Relaxed structures: I41/amd Sn(110) on I4/m Nb5Te4(100)

12 cells of Sn(110) on 4 of Nb5Te4(100), with [1-11] along [01-2]; the film is strained by +1.0% and −4.4% in the plane and +1.7% along its normal. The learned potential PET-MAD placed the film on the substrate, for up to three pairs of terminations. DFT then relaxed up to 6 Å on each side of the interface, with the rest of the substrate held and the rest of the film rigid, and the same atoms of each slab alone.

The interface (Nb60Sn72Te48), relaxed in r2SCAN+rVV10:
180
Lattice="7.3693 10.3364 0 -7.3693 10.3364 0 0 0 43.2" pbc="T T F"
Te -3.683 9.508 7.407
Te 0.001 9.508 7.407
Te 3.686 9.508 7.407
Te 0.001 19.845 7.407
Nb -5.53 11.164 8.966
Nb -1.845 11.164 8.966
Nb 1.839 11.164 8.966
Nb 5.524 11.164 8.966
Nb -5.528 8.684 9.514
Nb -1.843 8.684 9.514
Nb 1.842 8.684 9.514
Nb 5.526 8.684 9.514
Te 0 2.81 10.023
Te -3.685 13.146 10.023
Te 0 13.146 10.023
Te 3.685 13.146 10.023
Nb -0.001 0.001 10.942
Nb -3.685 10.337 10.942
Nb -0.001 10.337 10.942
Nb 3.684 10.337 10.942
Te -3.686 7.383 11.304
Te -0.002 7.383 11.304
Te 3.683 7.383 11.304
Te -0.002 17.72 11.304
Nb -5.526 12.278 12.037
Nb -1.842 12.278 12.037
Nb 1.843 12.278 12.037
Nb 5.527 12.278 12.037
Nb -5.526 9.048 12.741
Nb -1.842 9.048 12.741
Nb 1.843 9.048 12.741
Nb 5.527 9.048 12.741
Te -1.842 4.548 13.004
Te 1.843 4.548 13.004
Te -1.842 14.884 13.004
Te 1.843 14.884 13.004
Te 0 0.628 13.755
Te -3.685 10.964 13.755
Te 0 10.964 13.755
Te 3.685 10.964 13.755
Nb -3.685 6.403 14.029
Nb 0 6.403 14.029
Nb 3.685 6.403 14.029
Nb 0 16.74 14.029
Nb 0 3.223 14.739
Nb -3.685 13.56 14.739
Nb 0 13.56 14.739
Nb 3.685 13.56 14.739
Te -5.527 8.117 15.346
Te -1.842 8.117 15.346
Te 1.842 8.117 15.346
Te 5.527 8.117 15.346
Nb -1.842 5.168 15.974
Nb 1.842 5.168 15.974
Nb -1.842 15.505 15.974
Nb 1.842 15.505 15.974
Te -5.527 12.555 16.601
Te -1.842 12.555 16.601
Te 1.842 12.555 16.601
Te 5.527 12.555 16.601
Nb -3.685 7.113 17.209
Nb 0 7.113 17.209
Nb 3.685 7.113 17.209
Nb 0 17.45 17.209
Nb 0 3.933 17.919
Nb -3.685 14.27 17.919
Nb 0 14.27 17.919
Nb 3.685 14.27 17.919
Te -0.005 9.851 18.098
Te 0.008 20.17 18.162
Te -3.702 9.637 18.289
Te 3.705 9.645 18.289
Te -1.826 5.817 18.894
Te 1.829 5.822 18.895
Te -1.821 16.165 18.896
Te 1.825 16.159 18.896
Nb -5.38 11.638 19.272
Nb -1.994 11.628 19.262
Nb 1.989 11.642 19.266
Nb 5.399 11.64 19.268
Nb -1.615 8.405 19.904
Nb 1.613 8.419 19.892
Nb -5.76 8.381 19.983
Nb 5.769 8.397 19.982
Te 0.016 2.97 20.622
Te -0.017 13.316 20.62
Te 3.68 13.528 20.581
Te -3.658 13.552 20.576
Nb -0.005 10.421 21.011
Nb 0.009 0.079 21.079
Nb -3.712 10.178 21.137
Nb 3.709 10.245 21.134
Te -0.012 6.933 21.749
Te -3.675 7.307 21.739
Te 3.688 7.352 21.711
Te 0.008 17.201 21.835
Nb -2.077 12.044 22.287
Nb -5.209 12.132 22.324
Nb 2.058 12.128 22.354
Nb 5.263 12.192 22.388
Nb -1.553 9.032 22.796
Nb 1.539 9.04 22.753
Nb -5.812 8.979 22.893
Nb 5.873 8.966 22.918
Sn -1.23 4.428 23.732
Sn 1.378 14.58 23.808
Te 0.023 0.917 23.912
Te 0.002 11.042 24.008
Sn 1.699 4.244 24.128
Te 3.686 10.349 24.074
Te -3.693 10.513 24.121
Sn -2.598 14.076 24.289
Sn -2.382 16.965 24.657
Sn -4.772 6.705 24.765
Sn 1.827 7.085 24.894
Sn 3.791 13.332 24.86
Sn -1.834 7.082 25.054
Sn 0.112 18.648 25.438
Sn -0.192 14.199 26.231
Sn 0.086 1.542 27.019
Sn 1.253 4.191 27.029
Sn 5.302 9.865 27.053
Sn -1.774 4.869 27.214
Sn 0.339 11.458 27.169
Sn -3.171 13.438 27.329
Sn 3.748 7.31 27.372
Sn 0.727 8.265 27.425
Sn -2.369 8.968 27.442
Sn -5.287 9.738 27.369
Sn 3.213 11.908 27.509
Sn 2.532 15.931 27.564
Sn -0.607 16.747 27.562
Sn 2.91 5.311 29.41
Sn -0.08 6.197 29.448
Sn -3.805 11.377 29.457
Sn 1.533 13.921 29.486
Sn 1.241 18.241 29.502
Sn -3.098 7.053 29.568
Sn 2.446 9.664 29.573
Sn 4.901 13.175 29.566
Sn -1.48 14.736 29.561
Sn 5.588 8.85 29.748
Sn -0.858 10.54 29.655
Sn 0.54 1.939 29.798
Sn -0.194 4.044 31.63
Sn -3.264 4.905 31.63
Sn 2.262 7.489 31.63
Sn -0.808 8.35 31.63
Sn -3.879 9.212 31.63
Sn -6.949 10.073 31.63
Sn 4.719 10.934 31.63
Sn 1.648 11.796 31.63
Sn -1.422 12.657 31.63
Sn -4.493 13.519 31.63
Sn 1.034 16.103 31.63
Sn -2.036 16.964 31.63
Sn -1.424 2.323 33.81
Sn 1.032 5.769 33.81
Sn -2.038 6.63 33.81
Sn -5.109 7.491 33.81
Sn 3.489 9.214 33.81
Sn 0.418 10.075 33.81
Sn -2.653 10.937 33.81
Sn -5.723 11.798 33.81
Sn 2.874 13.521 33.81
Sn -0.196 14.382 33.81
Sn -3.267 15.244 33.81
Sn -0.81 18.689 33.81
Sn 1.351 3.618 35.827
Sn -1.719 4.479 35.827
Sn 3.808 7.064 35.827
Sn 0.737 7.925 35.827
Sn -2.333 8.786 35.827
Sn -5.404 9.648 35.827
Sn 6.264 10.509 35.827
Sn 3.194 11.37 35.827
Sn 0.123 12.232 35.827
Sn -2.947 13.093 35.827
Sn 2.58 15.677 35.827
Sn -0.491 16.539 35.827

The strained slab of I41/amd Sn(110) alone (Sn72), relaxed in r2SCAN+rVV10:
72
Lattice="7.3693 10.3364 0 -7.3693 10.3364 0 0 0 24" pbc="T T F"
Sn 0.303 5.587 6.771
Sn -2.768 6.446 6.771
Sn 2.76 9.031 6.771
Sn -0.31 9.894 6.773
Sn -3.381 10.755 6.772
Sn -6.452 11.617 6.772
Sn 5.216 12.476 6.771
Sn 2.145 13.339 6.771
Sn -0.925 14.201 6.772
Sn -3.996 15.061 6.771
Sn 1.53 17.643 6.771
Sn -1.539 18.507 6.773
Sn 1.275 3.473 8.747
Sn -1.796 4.332 8.745
Sn 3.732 6.916 8.746
Sn 0.661 7.778 8.746
Sn -2.41 8.639 8.745
Sn -5.48 9.5 8.745
Sn 6.188 10.363 8.747
Sn 3.117 11.224 8.746
Sn 0.046 12.086 8.747
Sn -3.024 12.947 8.746
Sn 2.504 15.53 8.746
Sn -0.567 16.391 8.748
Sn -0.345 1.912 10.937
Sn 2.11 5.358 10.937
Sn -0.961 6.218 10.936
Sn -4.032 7.08 10.936
Sn 4.566 8.803 10.936
Sn 1.496 9.664 10.936
Sn -1.575 10.525 10.936
Sn -4.645 11.386 10.936
Sn 3.953 13.109 10.936
Sn 0.883 13.971 10.937
Sn -2.189 14.832 10.937
Sn 0.267 18.278 10.937
Sn -0.212 4.082 13.012
Sn -3.283 4.943 13.012
Sn 2.244 7.527 13.012
Sn -0.826 8.389 13.012
Sn -3.897 9.25 13.012
Sn -6.968 10.111 13.012
Sn 4.7 10.973 13.012
Sn 1.63 11.834 13.012
Sn -1.441 12.695 13.012
Sn -4.511 13.557 13.012
Sn 1.016 16.141 13.012
Sn -2.055 17.002 13.012
Sn -1.443 2.361 15.193
Sn 1.014 5.807 15.193
Sn -2.057 6.668 15.193
Sn -5.127 7.529 15.193
Sn 3.47 9.252 15.193
Sn 0.4 10.114 15.193
Sn -2.671 10.975 15.193
Sn -5.742 11.836 15.193
Sn 2.856 13.559 15.193
Sn -0.215 14.42 15.193
Sn -3.285 15.282 15.193
Sn -0.829 18.727 15.193
Sn 1.333 3.656 17.21
Sn -1.737 4.518 17.21
Sn 3.79 7.102 17.21
Sn 0.719 7.963 17.21
Sn -2.352 8.824 17.21
Sn -5.422 9.686 17.21
Sn 6.246 10.547 17.21
Sn 3.175 11.409 17.21
Sn 0.105 12.27 17.21
Sn -2.966 13.131 17.21
Sn 2.561 15.715 17.21
Sn -0.509 16.577 17.21
